Relaxed crystal structures

La3MnBi5 (P63/mcm), relaxed in r2SCAN:
{"group": "P6_3/mcm", "cell": {"a": 9.807, "c": 6.556}, "sites": [["La", "6g", 0.3777, 0, 0.25], ["Mn", "2b", 0, 0, 0], ["Bi", "4d", "1/3", "2/3", 0], ["Bi", "6g", 0.7475, 0, 0.25]]}

La3Mg4Sn4 (Immm), no spin, relaxed in r2SCAN:
{"group": "Immm", "cell": {"a": 4.61, "b": 8.468, "c": 15.608}, "sites": [["La", "2a", 0, 0, 0], ["La", "4j", 0.5, 0, 0.3896], ["Mg", "8l", 0, 0.31, 0.3248], ["Sn", "4h", 0, 0.2177, 0.5], ["Sn", "4i", 0, 0, 0.2276]]}

La3Ag4Sn4 (Immm), no spin, relaxed in r2SCAN:
{"group": "Immm", "cell": {"a": 4.757, "b": 7.441, "c": 15.771}, "sites": [["La", "2a", 0, 0, 0], ["La", "4j", 0.5, 0, 0.3682], ["Ag", "8l", 0, 0.3086, 0.3317], ["Sn", "4h", 0, 0.1919, 0.5], ["Sn", "4i", 0, 0, 0.2162]]}

LaMnSi2 (Cmcm), relaxed in revTPSS:
{"group": "Cmcm", "cell": {"a": 4.109, "b": 17.609, "c": 4.002}, "sites": [["La", "4c", 0, 0.103, 0.25], ["Mn", "4c", 0, 0.7505, 0.25], ["Si", "4c", 0, 0.321, 0.25], ["Si", "4c", 0, 0.4637, 0.25]]}
